Relaxed structures from a DFT study of the reaction O-Zr(C5H5)(NMe2)2* + H2O + H2O → O-Zr(C5H5)(NMe2)(OH)* + HNMe2 + H2O (co-reactant's ligand exchange; following O-H* + ZrCp(NMe2)3 → O-Zr(C5H5)(NMe2)2* + HNMe2; the grafted Zr is bonded to one O of the surface) on α-cristobalite SiO2(101) with 4.9 single silanols per nm²

They can include metastable forms and reference structures, such as a clean host or a free molecule. Learned potentials proposed many of the starting structures, and made any amorphous part.

A slab (C7H27NO65Si32Zr), relaxed in r2SCAN+rVV10 with the first 40 atoms held:
133
Lattice="12.8567 0 0 -2.0524 12.6918 0 0 0 27.5" pbc="T T F"
H 7.08 2.814 6
H 3.353 5.987 6
H -0.375 9.16 6
H 8.755 12.333 6
H 1.73 0.184 6.474
H 10.859 3.357 6.474
H 7.132 6.53 6.474
H 3.405 9.703 6.474
O 5.86 1.102 7.332
O 2.133 4.275 7.332
O 11.262 7.448 7.332
O 7.535 10.621 7.332
Si 6.589 2.542 7.355
Si 2.862 5.715 7.355
Si -0.866 8.888 7.355
Si 8.264 12.061 7.355
Si 2.254 0.294 7.843
O 9.266 0.518 7.774
Si 11.383 3.467 7.843
O 5.539 3.691 7.774
Si 7.656 6.64 7.843
O 1.812 6.864 7.774
Si 3.929 9.813 7.843
O 10.942 10.037 7.774
O 0 2.816 7.898
O 9.129 5.989 7.898
O 5.402 9.162 7.898
O 1.675 12.335 7.898
Si 5.232 0.017 8.345
O 2.383 1.84 8.29
Si 1.505 3.19 8.345
O 11.512 5.013 8.29
Si 10.634 6.363 8.345
O 7.785 8.186 8.29
Si 6.907 9.536 8.345
O 4.058 11.358 8.29
O 7.806 2.577 8.414
O 4.078 5.75 8.414
O 0.351 8.923 8.414
O 9.48 12.096 8.414
Si 10.776 11.238 8.85
Si 9.108 1.72 8.852
O 10.408 2.678 8.864
Si 5.377 4.892 8.857
O 6.68 5.846 8.864
Si 1.649 8.063 8.852
O 2.953 9.018 8.865
O -0.774 12.189 8.866
O 5.222 0.624 9.847
O 1.535 3.863 9.805
O 10.669 7.008 9.822
O 6.948 10.175 9.823
O 1.449 7.473 10.343
O 10.538 10.669 10.341
O 8.941 1.152 10.355
O 5.192 4.331 10.365
O 0.156 2.131 11.194
Si 0.887 3.578 11.245
O 9.21 5.342 11.225
O 5.487 8.51 11.227
Si 4.613 0.396 11.33
Si 10.003 6.753 11.262
Si 6.279 9.925 11.262
O 1.766 11.679 11.354
O -0.175 4.744 11.601
O 8.989 7.959 11.607
O 5.27 11.137 11.594
O 3.615 1.611 11.707
Si 9.437 1.369 11.882
Si 5.676 4.533 11.9
Si 1.933 7.668 11.875
Si 11.07 10.846 11.858
O -0.33 10.182 12.004
O 10.917 0.774 12.123
O 7.151 3.924 12.133
O 3.415 7.063 12.096
Si 12.474 1.12 12.348
O 9.54 2.936 12.263
O 5.801 6.102 12.282
O 2.047 9.221 12.277
O -1.64 12.407 12.26
O 5.815 0.417 12.415
O 2.057 3.636 12.35
Si 8.696 4.306 12.367
O 11.163 6.756 12.391
Si 4.949 7.47 12.352
O 7.435 9.931 12.395
Si 1.187 10.589 12.412
Si -0.382 5.876 12.741
O 8.399 0.582 12.834
Si 3.352 2.774 12.808
O 0.9 6.859 12.829
Si 8.76 9.079 12.754
O 10.027 10.083 12.842
Si 5.092 12.256 12.758
O 4.641 3.758 12.871
O -0.139 1.843 13.791
O 8.921 5.004 13.828
O 5.118 8.185 13.815
O 1.296 11.144 13.903
H 0.79 1.922 14.066
O 2.881 2.192 14.237
H 9.826 4.958 14.164
O -0.728 5.163 14.167
H 6.012 8.18 14.181
O 8.44 8.353 14.178
H 4.853 10.553 14.15
O 4.946 11.512 14.195
H -0.381 4.274 14.301
H 8.739 7.442 14.277
H 3.381 1.617 14.865
H 10.769 11.768 14.959
H 1.421 0.055 15.061
H 3.198 8.903 15.199
C -1.34 12.158 15.661
Zr 1.294 11.305 15.887
O 3.855 0.561 16.097
C 2.851 9.369 16.11
H 0.218 0.169 16.345
H 10.52 9.822 16.376
N -0.66 11.087 16.37
H 4.363 10.968 16.464
H 4.607 0.937 16.556
H 0.992 8.232 16.571
C 1.691 9.012 16.839
C 3.475 10.447 16.786
C -1.589 10.233 17.068
H -1.071 9.398 17.538
H 10.723 10.783 17.848
C 2.702 10.749 17.932
C 1.603 9.865 17.965
H 2.905 11.533 18.646
H 0.822 9.861 18.709

A slab (C7H27NO65Si32Zr), relaxed in r2SCAN+rVV10 with the first 40 atoms held:
133
Lattice="12.8567 0 0 -2.0524 12.6918 0 0 0 27.5" pbc="T T F"
H 7.08 2.814 6
H 3.353 5.987 6
H -0.375 9.16 6
H 8.755 12.333 6
H 1.73 0.184 6.474
H 10.859 3.357 6.474
H 7.132 6.53 6.474
H 3.405 9.703 6.474
O 5.86 1.102 7.332
O 2.133 4.275 7.332
O 11.262 7.448 7.332
O 7.535 10.621 7.332
Si 6.589 2.542 7.355
Si 2.862 5.715 7.355
Si -0.866 8.888 7.355
Si 8.264 12.061 7.355
Si 2.254 0.295 7.843
O 9.267 0.518 7.773
Si 11.383 3.467 7.843
O 5.539 3.691 7.773
Si 7.656 6.64 7.843
O 1.812 6.864 7.773
Si 3.929 9.813 7.843
O 10.941 10.037 7.773
O 0 2.816 7.898
O 9.129 5.989 7.898
O 5.402 9.162 7.898
O 1.675 12.335 7.898
Si 5.232 0.017 8.345
O 2.383 1.84 8.29
Si 1.505 3.19 8.345
O 11.512 5.013 8.29
Si 10.634 6.363 8.345
O 7.785 8.186 8.29
Si 6.907 9.536 8.345
O 4.058 11.358 8.29
O 7.806 2.577 8.414
O 4.078 5.75 8.414
O 0.351 8.923 8.414
O 9.481 12.096 8.414
Si 10.775 11.238 8.85
Si 9.108 1.72 8.853
O 10.408 2.678 8.863
Si 5.377 4.892 8.858
O 6.681 5.846 8.864
Si 1.649 8.065 8.851
O 2.954 9.018 8.865
O -0.774 12.188 8.865
O 5.239 0.647 9.838
O 1.519 3.849 9.809
O 10.671 7.004 9.823
O 6.952 10.166 9.825
O 1.447 7.49 10.349
O 10.532 10.663 10.339
O 8.941 1.152 10.356
O 5.188 4.337 10.368
O 0.139 2.134 11.241
O 9.221 5.321 11.219
O 5.498 8.486 11.228
O 1.763 11.666 11.246
Si 4.608 0.388 11.305
Si 0.882 3.574 11.258
Si 10.001 6.74 11.259
Si 6.283 9.905 11.261
O -0.168 4.754 11.609
O 8.975 7.938 11.599
O 5.263 11.11 11.583
O 3.604 1.59 11.702
Si 9.425 1.356 11.89
Si 5.665 4.525 11.907
Si 1.924 7.689 11.883
Si 11.059 10.837 11.858
O -0.332 10.184 11.995
O 10.903 0.762 12.141
O 7.147 3.929 12.132
O 3.402 7.083 12.11
O 9.522 2.92 12.284
O 2.069 3.643 12.341
O 5.775 6.089 12.313
O 2.039 9.245 12.293
Si 1.187 10.623 12.349
O -1.655 12.393 12.268
O 5.789 0.368 12.415
Si 12.46 1.104 12.382
Si 8.693 4.3 12.368
O 11.154 6.754 12.395
Si 4.941 7.468 12.365
O 7.436 9.918 12.396
Si -0.383 5.885 12.747
O 8.375 0.561 12.826
Si 3.343 2.754 12.807
O 0.886 6.885 12.835
Si 8.757 9.056 12.751
O 10.029 10.054 12.84
Si 5.079 12.221 12.75
O 4.643 3.725 12.87
O -0.155 1.787 13.841
O 8.916 5.015 13.822
O 5.109 8.203 13.82
O 1.316 11.301 13.793
H 4.849 10.507 14.143
H 0.764 1.774 14.158
O 2.866 2.176 14.228
H 9.821 4.968 14.162
O -0.723 5.176 14.175
H 8.701 7.396 14.245
H 6.004 8.196 14.186
O 8.441 8.322 14.171
O 4.944 11.467 14.185
H -0.356 4.297 14.323
H 3.334 1.549 14.867
H 2.766 8.935 15.061
H 5.778 0.308 15.443
Zr 0.988 11.516 15.727
H 5.486 1.998 15.886
H 0.288 8.414 15.949
O -0.902 11.881 15.886
C 2.311 9.346 15.951
H -1.816 11.61 15.951
N 3.856 0.693 16.216
C 5.29 0.955 16.171
C 1.003 9.076 16.417
H 3.897 10.697 16.732
C 2.91 10.27 16.834
H 3.344 2.573 17.032
H 5.761 0.785 17.15
C 3.208 1.505 17.242
H 2.136 1.303 17.269
C 0.797 9.83 17.599
C 1.974 10.57 17.856
H 3.628 1.306 18.238
H -0.107 9.849 18.188
H 2.131 11.253 18.678
